Relaxed structures: Pbcn Rh2O3(100) on I-4 Cu2ZnSnS4(100)

2 cells of Rh2O3(100) on 1 of Cu2ZnSnS4(100), with [010] along [010]; the film is strained by +4.2% and +0.1% in the plane and −1.3% along its normal. The learned potential PET-MAD placed the film on the substrate, for up to three pairs of terminations. DFT then relaxed up to 6 Å on each side of the interface, with the rest of the substrate held and the rest of the film rigid, and the same atoms of each slab alone.

The interface (18 Cu, 84 O, 56 Rh, 36 S, 9 Sn and 9 Zn atoms), relaxed in r2SCAN+rVV10:
212
Lattice="5.3958 0 0 0 10.7689 0 0 0 64" pbc="T T F"
S 1.843 4.797 7.566
S 3.369 6.274 7.67
Sn 2.123 8.341 8.78
Zn 5.387 5.524 8.956
Cu 2.264 3.329 9.156
Cu 0.347 10.395 9.546
S 1.499 1.409 10.088
S 4.068 4.079 10.241
S 4.008 9.297 10.254
S 1.252 6.74 10.464
Sn 0.036 2.68 11.644
Cu 2.706 5.37 11.559
Zn 2.773 10.751 11.552
Cu 5.345 8.118 11.707
S 4.066 6.667 12.911
S 1.294 9.521 12.921
S 4.011 1.289 13.037
S 1.458 4.083 13.02
Cu 0 0 14.316
Cu 2.698 2.692 14.316
Zn 0 5.385 14.316
Sn 2.698 8.077 14.316
S 1.393 1.3 15.587
S 3.968 4.085 15.621
S 1.305 6.684 15.744
S 4.125 9.469 15.709
Zn 2.698 0 17.014
Sn 0 2.692 17.014
Cu 2.698 5.385 17.014
Cu 0 8.077 17.014
S 4.091 6.684 18.285
S 1.27 9.469 18.319
S 4.003 1.3 18.442
S 1.428 4.085 18.407
Cu 0 0 19.712
Cu 2.698 2.692 19.712
Zn 0 5.385 19.712
Sn 2.698 8.077 19.712
S 1.393 1.3 20.983
S 3.968 4.085 21.017
S 1.305 6.684 21.14
S 4.125 9.469 21.105
Zn 2.698 0 22.41
Sn 0 2.692 22.41
Cu 2.698 5.385 22.41
Cu 0 8.077 22.41
S 4.091 6.684 23.68
S 1.27 9.469 23.715
S 4.003 1.3 23.838
S 1.428 4.085 23.803
Cu 0 0 25.108
Cu 2.698 2.692 25.108
Zn 0 5.385 25.108
Sn 2.698 8.077 25.108
S 1.445 1.219 26.371
S 3.908 4.106 26.389
S 1.303 6.739 26.538
S 4.114 9.493 26.521
Sn 5.264 2.529 27.653
Cu 2.768 5.518 27.814
Cu 0.201 8.277 27.841
Zn 2.607 10.644 27.914
S 1.244 4.046 28.88
S 4.199 6.908 28.975
S 4.078 1.113 29.301
S 1.344 9.469 29.476
Cu 2.732 2.738 29.838
Zn 5.347 5.408 30.303
Sn 3.25 8.361 30.808
Cu 0.044 10.648 30.888
S 3.533 4.228 31.185
S 2.044 6.096 31.239
O 5.084 0.36 32.72
O 0.684 3.134 32.924
O 0.705 8.43 32.901
O 5.043 5.817 32.967
Rh 4.248 9.264 33.096
Rh 1.45 1.282 33.18
Rh 4.254 3.999 33.229
Rh 1.465 6.589 33.274
O 2.611 10.494 33.809
O 3.093 2.421 33.862
O 3.112 7.793 33.922
O 2.627 5.115 34.016
Rh 4.189 0.875 34.617
Rh 1.529 3.58 34.719
Rh 1.516 8.991 34.668
Rh 4.221 6.305 34.756
O 0.724 1.619 35.009
O 4.993 9.734 34.998
O 5.043 4.331 35.103
O 0.702 7.087 35.108
O 3.431 1.649 36.394
O 2.331 9.752 36.421
O 2.341 4.362 36.464
O 3.405 7.071 36.465
Rh 1.539 0.878 36.742
Rh 4.233 3.581 36.776
Rh 1.519 6.291 36.785
Rh 4.216 8.98 36.752
O 0.429 2.386 37.512
O 5.325 5.078 37.54
O 0.417 7.782 37.535
O 5.333 10.473 37.511
Rh 4.223 1.202 38.277
Rh 1.527 3.892 38.276
Rh 4.223 6.586 38.277
Rh 1.527 9.277 38.276
O 2.324 0.439 38.591
O 3.428 3.128 38.589
O 2.324 5.824 38.591
O 3.428 8.513 38.589
O 5.024 0.44 40.014
O 0.729 3.131 40.014
O 5.024 5.824 40.014
O 0.729 8.515 40.014
Rh 1.525 1.204 40.327
Rh 4.226 3.894 40.325
Rh 1.525 6.588 40.327
Rh 4.226 9.278 40.325
O 3.124 2.396 41.088
O 2.627 5.089 41.087
O 3.124 7.781 41.088
O 2.627 10.473 41.087
Rh 4.226 0.898 41.849
Rh 1.521 3.59 41.849
Rh 4.226 6.282 41.849
Rh 1.521 8.974 41.849
O 0.728 1.662 42.166
O 5.018 4.351 42.163
O 0.728 7.046 42.166
O 5.018 9.735 42.163
O 3.427 1.659 43.586
O 2.318 4.351 43.586
O 3.427 7.043 43.586
O 2.318 9.735 43.586
Rh 1.527 0.897 43.903
Rh 4.219 3.587 43.901
Rh 1.527 6.282 43.903
Rh 4.219 8.972 43.901
O 0.423 2.396 44.663
O 5.325 5.085 44.664
O 0.423 7.78 44.663
O 5.325 10.47 44.664
Rh 4.223 1.202 45.424
Rh 1.527 3.892 45.423
Rh 4.223 6.586 45.424
Rh 1.527 9.277 45.423
O 2.324 0.439 45.738
O 3.428 3.128 45.736
O 2.324 5.824 45.738
O 3.428 8.513 45.736
O 5.024 0.44 47.161
O 0.729 3.131 47.161
O 5.024 5.824 47.161
O 0.729 8.515 47.161
Rh 1.525 1.204 47.474
Rh 4.226 3.894 47.472
Rh 1.525 6.588 47.474
Rh 4.226 9.278 47.472
O 3.124 2.396 48.235
O 2.627 5.089 48.234
O 3.124 7.781 48.235
O 2.627 10.473 48.234
Rh 4.226 0.898 48.996
Rh 1.521 3.59 48.996
Rh 4.226 6.282 48.996
Rh 1.521 8.974 48.996
O 0.728 1.662 49.313
O 5.018 4.351 49.31
O 0.728 7.046 49.313
O 5.018 9.735 49.31
O 3.427 1.659 50.733
O 2.318 4.351 50.733
O 3.427 7.043 50.733
O 2.318 9.735 50.733
Rh 1.527 0.897 51.05
Rh 4.219 3.587 51.048
Rh 1.527 6.282 51.05
Rh 4.219 8.972 51.048
O 0.416 2.396 51.807
O 5.332 5.087 51.806
O 0.416 7.781 51.807
O 5.332 10.471 51.806
Rh 4.212 1.206 52.562
Rh 1.536 3.897 52.562
Rh 4.212 6.59 52.562
Rh 1.536 9.282 52.562
O 2.333 0.423 52.891
O 3.414 3.112 52.889
O 2.333 5.807 52.891
O 3.414 8.496 52.889
O 5.016 0.455 54.291
O 0.729 3.144 54.291
O 5.016 5.84 54.291
O 0.729 8.528 54.291
Rh 1.55 1.197 54.653
Rh 4.194 3.888 54.653
Rh 1.55 6.581 54.653
Rh 4.194 9.272 54.653
O 3.128 2.377 55.476
O 2.615 5.067 55.472
O 3.128 7.762 55.476
O 2.615 10.451 55.472
Rh 4.318 0.849 56.097
Rh 1.422 3.543 56.097
Rh 4.318 6.234 56.097
Rh 1.422 8.927 56.097
O 0.7 1.707 56.427
O 5.043 4.401 56.425
O 0.7 7.092 56.427
O 5.043 9.785 56.425

The strained slab of Pbcn Rh2O3(100) alone (84 O and 56 Rh atoms), relaxed in r2SCAN+rVV10:
140
Lattice="5.3958 0 0 0 10.7689 0 0 0 38.4" pbc="T T F"
O 5.069 0.388 7.454
O 0.723 3.079 7.455
O 5.069 5.772 7.454
O 0.723 8.463 7.455
Rh 1.442 1.251 7.788
Rh 4.35 3.944 7.788
Rh 1.442 6.635 7.788
Rh 4.35 9.328 7.788
O 3.147 2.421 8.419
O 2.646 5.113 8.42
O 3.147 7.806 8.419
O 2.646 10.497 8.42
Rh 4.21 0.902 9.225
Rh 1.582 3.594 9.225
Rh 4.21 6.287 9.225
Rh 1.582 8.979 9.225
O 0.754 1.649 9.589
O 5.038 4.342 9.588
O 0.754 7.033 9.588
O 5.038 9.726 9.588
O 3.426 1.677 10.98
O 2.367 4.369 10.98
O 3.426 7.061 10.98
O 2.367 9.754 10.98
Rh 1.557 0.892 11.303
Rh 4.237 3.584 11.302
Rh 1.557 6.276 11.303
Rh 4.237 8.969 11.302
O 0.445 2.392 12.057
O 5.348 5.084 12.058
O 0.445 7.776 12.057
O 5.348 10.468 12.058
Rh 4.245 1.206 12.816
Rh 1.549 3.896 12.816
Rh 4.245 6.59 12.816
Rh 1.549 9.281 12.816
O 2.345 0.443 13.13
O 3.449 3.132 13.128
O 2.345 5.827 13.13
O 3.449 8.517 13.128
O 5.045 0.444 14.554
O 0.75 3.135 14.553
O 5.045 5.828 14.554
O 0.75 8.519 14.553
Rh 1.546 1.208 14.867
Rh 4.247 3.897 14.865
Rh 1.546 6.592 14.867
Rh 4.247 9.282 14.865
O 3.145 2.4 15.627
O 2.648 5.093 15.626
O 3.145 7.785 15.627
O 2.648 10.477 15.626
Rh 4.247 0.902 16.388
Rh 1.542 3.594 16.388
Rh 4.247 6.286 16.388
Rh 1.542 8.978 16.388
O 0.75 1.666 16.705
O 5.039 4.355 16.703
O 0.75 7.05 16.705
O 5.039 9.739 16.703
O 3.448 1.663 18.125
O 2.339 4.355 18.125
O 3.448 7.047 18.125
O 2.339 9.739 18.125
Rh 1.548 0.901 18.442
Rh 4.24 3.591 18.44
Rh 1.548 6.286 18.442
Rh 4.24 8.976 18.44
O 0.445 2.4 19.202
O 5.346 5.089 19.203
O 0.445 7.784 19.202
O 5.346 10.474 19.203
Rh 4.245 1.206 19.963
Rh 1.549 3.896 19.963
Rh 4.245 6.59 19.963
Rh 1.549 9.281 19.963
O 2.345 0.443 20.277
O 3.449 3.132 20.275
O 2.345 5.827 20.277
O 3.449 8.517 20.275
O 5.045 0.444 21.701
O 0.75 3.135 21.7
O 5.045 5.828 21.701
O 0.75 8.519 21.7
Rh 1.546 1.208 22.014
Rh 4.247 3.897 22.012
Rh 1.546 6.592 22.014
Rh 4.247 9.282 22.012
O 3.145 2.4 22.774
O 2.648 5.093 22.773
O 3.145 7.785 22.774
O 2.648 10.477 22.773
Rh 4.247 0.902 23.535
Rh 1.542 3.594 23.535
Rh 4.247 6.286 23.535
Rh 1.542 8.978 23.535
O 5.039 4.355 23.85
O 5.039 9.739 23.85
O 0.75 1.666 23.852
O 0.75 7.05 23.852
O 3.448 1.663 25.272
O 2.339 4.355 25.273
O 3.448 7.047 25.272
O 2.339 9.739 25.273
Rh 1.548 0.901 25.589
Rh 4.24 3.591 25.587
Rh 1.548 6.286 25.589
Rh 4.24 8.976 25.587
O 0.438 2.4 26.347
O 5.353 5.091 26.345
O 0.438 7.785 26.347
O 5.353 10.475 26.345
Rh 4.233 1.21 27.101
Rh 1.558 3.901 27.101
Rh 4.233 6.594 27.101
Rh 1.558 9.286 27.101
O 2.354 0.427 27.43
O 3.435 3.116 27.428
O 2.354 5.811 27.43
O 3.435 8.5 27.428
O 5.037 0.459 28.83
O 0.75 3.147 28.83
O 5.037 5.844 28.83
O 0.75 8.532 28.83
Rh 1.571 1.201 29.193
Rh 4.215 3.891 29.192
Rh 1.571 6.585 29.193
Rh 4.215 9.276 29.192
O 3.149 2.381 30.015
O 2.636 5.071 30.011
O 3.149 7.766 30.015
O 2.636 10.455 30.011
Rh 4.339 0.853 30.636
Rh 1.444 3.547 30.636
Rh 4.339 6.238 30.636
Rh 1.444 8.931 30.636
O 0.721 1.711 30.966
O 5.064 4.404 30.964
O 0.721 7.096 30.966
O 5.064 9.789 30.964

The interface (18 Cu, 84 O, 56 Rh, 36 S, 9 Sn and 9 Zn atoms), relaxed in r2SCAN+rVV10:
212
Lattice="5.3958 0 0 0 10.7689 0 0 0 64" pbc="T T F"
S 3.938 6.584 7.537
S 1.429 9.623 7.472
Sn 2.661 8.156 8.785
Zn 5.148 5.97 9.236
Cu 0.255 10.191 9.178
Cu 2.686 2.675 10.004
S 1.24 1.166 10.33
S 4.138 4.163 10.382
S 1.423 6.748 10.48
S 4.058 9.38 10.46
Cu 0.019 8.05 11.741
Sn 0.029 2.676 11.845
Cu 2.729 5.372 11.757
Zn 2.709 10.719 11.754
S 4.102 6.687 13.056
S 1.262 9.462 13.095
S 3.975 1.28 13.219
S 1.463 4.11 13.191
Cu 0 0 14.483
Cu 2.698 2.692 14.483
Zn 0 5.385 14.483
Sn 2.698 8.077 14.483
S 1.393 1.3 15.753
S 3.968 4.085 15.788
S 1.305 6.684 15.91
S 4.125 9.469 15.876
Zn 2.698 0 17.181
Sn 0 2.692 17.181
Cu 2.698 5.385 17.181
Cu 0 8.077 17.181
S 4.091 6.684 18.451
S 1.27 9.469 18.486
S 4.003 1.3 18.608
S 1.428 4.085 18.574
Cu 0 0 19.879
Cu 2.698 2.692 19.879
Zn 0 5.385 19.879
Sn 2.698 8.077 19.879
S 1.393 1.3 21.149
S 3.968 4.085 21.184
S 1.305 6.684 21.306
S 4.125 9.469 21.271
Zn 2.698 0 22.577
Sn 0 2.692 22.577
Cu 2.698 5.385 22.577
Cu 0 8.077 22.577
S 4.091 6.684 23.847
S 1.27 9.469 23.882
S 4.003 1.3 24.004
S 1.428 4.085 23.969
Cu 0 0 25.274
Cu 2.698 2.692 25.274
Zn 0 5.385 25.274
Sn 2.698 8.077 25.274
S 1.343 1.387 26.54
S 3.928 4.119 26.575
S 1.252 6.692 26.682
S 4.135 9.509 26.652
Zn 2.747 0.167 27.935
Sn 0.062 2.876 28.014
Cu 2.493 5.295 27.985
Cu 5.313 8.033 28.001
S 1.472 9.412 29.031
S 3.953 6.577 29.132
S 3.906 1.658 29.479
S 1.367 4.104 29.588
Cu 5.316 0.006 29.694
Sn 2.76 7.953 30.771
Zn 4.929 4.983 30.888
S 0.505 7.188 31.348
S 4.434 9.679 31.345
Cu 3.635 2.883 31.491
O 2.972 1.545 32.911
O 2.967 6.913 32.886
O 1.912 4.221 32.962
O 1.922 9.566 33.007
Rh 3.769 4.997 33.158
Rh 1.131 2.406 33.294
Rh 3.74 10.416 33.264
Rh 1.127 7.732 33.368
O 5.385 0.85 33.961
O 4.9 3.535 33.976
O 5.378 6.207 33.992
O 4.894 8.921 34.069
Rh 3.793 2.01 34.758
Rh 1.095 4.735 34.774
Rh 3.79 7.377 34.781
Rh 1.089 10.116 34.793
O 2.975 0.121 35.148
O 1.885 2.763 35.108
O 2.976 5.486 35.14
O 1.925 8.181 35.201
O 0.268 0.12 36.522
O 4.573 2.8 36.512
O 0.274 5.508 36.526
O 4.571 8.176 36.528
Rh 1.067 2.023 36.838
Rh 3.767 4.733 36.844
Rh 1.084 7.421 36.868
Rh 3.766 10.114 36.854
O 2.669 0.84 37.614
O 2.175 3.533 37.6
O 2.67 6.225 37.618
O 2.179 8.921 37.627
Rh 3.771 2.341 38.364
Rh 1.072 5.034 38.364
Rh 3.771 7.725 38.364
Rh 1.072 10.419 38.364
O 0.276 1.577 38.676
O 4.568 4.272 38.678
O 0.276 6.961 38.676
O 4.568 9.656 38.678
O 2.973 1.579 40.102
O 1.872 4.272 40.102
O 2.973 6.963 40.102
O 1.872 9.657 40.102
Rh 1.074 2.342 40.413
Rh 3.769 5.037 40.415
Rh 1.074 7.726 40.413
Rh 3.769 10.421 40.415
O 5.367 0.845 41.175
O 4.871 3.537 41.175
O 5.367 6.229 41.175
O 4.871 8.921 41.175
Rh 3.765 2.038 41.937
Rh 1.074 4.731 41.937
Rh 3.765 7.422 41.937
Rh 1.074 10.115 41.937
O 2.972 0.11 42.253
O 1.866 2.799 42.251
O 2.972 5.495 42.253
O 1.866 8.184 42.251
O 0.275 0.107 43.673
O 4.562 2.799 43.674
O 0.275 5.492 43.673
O 4.562 8.184 43.674
Rh 1.067 2.036 43.988
Rh 3.771 4.73 43.991
Rh 1.067 7.42 43.988
Rh 3.771 10.115 43.991
O 2.667 0.844 44.75
O 2.173 3.534 44.751
O 2.667 6.228 44.75
O 2.173 8.918 44.751
Rh 3.771 2.341 45.511
Rh 1.072 5.034 45.511
Rh 3.771 7.725 45.511
Rh 1.072 10.419 45.511
O 0.276 1.577 45.823
O 4.568 4.272 45.825
O 0.276 6.961 45.823
O 4.568 9.656 45.825
O 2.973 1.579 47.248
O 1.872 4.272 47.249
O 2.973 6.963 47.248
O 1.872 9.657 47.249
Rh 1.074 2.342 47.56
Rh 3.769 5.037 47.562
Rh 1.074 7.726 47.56
Rh 3.769 10.421 47.562
O 5.367 0.845 48.322
O 4.871 3.537 48.322
O 5.367 6.229 48.322
O 4.871 8.921 48.322
Rh 3.765 2.038 49.084
Rh 1.074 4.731 49.084
Rh 3.765 7.422 49.084
Rh 1.074 10.115 49.084
O 2.972 0.11 49.4
O 1.866 2.799 49.398
O 2.972 5.495 49.4
O 1.866 8.184 49.398
O 0.275 0.107 50.82
O 4.562 2.799 50.821
O 0.275 5.492 50.82
O 4.562 8.184 50.821
Rh 1.067 2.036 51.135
Rh 3.771 4.73 51.138
Rh 1.067 7.42 51.135
Rh 3.771 10.115 51.138
O 2.66 0.845 51.895
O 2.18 3.535 51.894
O 2.66 6.229 51.895
O 2.18 8.919 51.894
Rh 3.78 2.346 52.649
Rh 1.06 5.038 52.649
Rh 3.78 7.73 52.649
Rh 1.06 10.423 52.649
O 0.262 1.56 52.976
O 4.576 4.255 52.978
O 0.262 6.944 52.976
O 4.576 9.64 52.978
O 2.973 1.592 54.379
O 1.864 4.288 54.378
O 2.973 6.976 54.379
O 1.864 9.672 54.378
Rh 1.042 2.336 54.741
Rh 3.794 5.03 54.741
Rh 1.042 7.72 54.741
Rh 3.794 10.414 54.741
O 5.372 0.826 55.563
O 4.859 3.515 55.559
O 5.372 6.21 55.563
O 4.859 8.899 55.559
Rh 3.666 1.991 56.185
Rh 1.166 4.682 56.184
Rh 3.666 7.376 56.185
Rh 1.166 10.067 56.184
O 2.944 0.155 56.515
O 1.891 2.849 56.512
O 2.944 5.54 56.515
O 1.891 8.233 56.512
